Relaxed point defects in BeGeAsP (Cc)

Each is one defect in a periodic cell, named by the atoms that it adds and removes. Nearby atoms may have rearranged, and its site needn't be the most stable one. Unless it was free, the lattice is the bulk crystal's, which may come from another functional.

One Ge vacancy (As16Be16Ge15P16), relaxed in r2SCAN:
63
Lattice="7.4758 0 -10.6128 -0.0092 -7.4852 -10.612 -0.0092 7.4852 -10.612" pbc="T T T"
As 7.385 -0.81 -30.512
As 7.408 -4.562 -25.203
As 3.673 -0.817 -25.22
As 7.416 2.922 -25.199
Ge 5.695 -0.894 -23.893
Be 5.598 2.748 -23.879
As 5.549 -2.934 -22.553
P 5.743 1.025 -22.558
As 5.532 4.58 -22.559
As 1.777 0.84 -22.532
Be 3.717 -2.479 -21.409
Be 7.418 -6.455 -21.221
Ge 3.824 0.91 -21.233
P 3.883 -1.028 -19.873
As 7.421 -0.821 -19.895
As 3.658 2.931 -19.905
As 5.514 -4.55 -18.702
Be 5.627 -1.01 -18.552
Ge 1.936 -0.881 -18.586
Be 1.849 2.752 -18.553
Ge 5.682 2.855 -18.573
Be 5.557 6.51 -18.597
As 5.555 -6.59 -17.295
As 1.858 -2.904 -17.264
P 5.753 4.794 -17.256
P 5.812 -2.717 -17.221
As 5.551 0.832 -17.242
P 2.013 1.03 -17.242
As 1.813 4.58 -17.235
Be 3.751 -6.458 -15.937
Ge 3.88 -2.838 -15.913
Be -0.006 -2.75 -15.935
Ge 0.079 0.918 -15.933
Be 3.734 0.998 -15.911
Ge 3.838 4.634 -15.917
P 3.882 -4.767 -14.591
P 0.137 -1.028 -14.616
As 3.681 -0.827 -14.583
P 3.881 2.711 -14.586
Ge 1.958 -4.633 -13.262
Be 1.85 -0.988 -13.268
Be 5.601 2.703 -13.251
Ge 1.955 2.789 -13.257
Be 1.864 6.508 -13.266
Ge 5.694 -0.849 -13.226
P 1.982 4.747 -11.955
P 1.996 -2.709 -11.939
As 1.847 0.801 -11.919
P 5.673 1.044 -11.873
Be 0.008 0.978 -10.654
Ge 0.091 -2.85 -10.586
Be 3.727 -2.705 -10.615
Ge 0.071 4.663 -10.611
Ge 3.766 1.213 -10.396
P 3.879 -0.963 -9.34
P 0.124 2.706 -9.326
P 0.112 -4.765 -9.231
Ge 1.999 -0.915 -7.99
Be 1.617 2.735 -7.826
P 2.026 1.016 -6.645
Be 0.028 -2.733 -5.277
Ge 0.097 0.902 -5.295
P 0.143 -1.016 -3.96
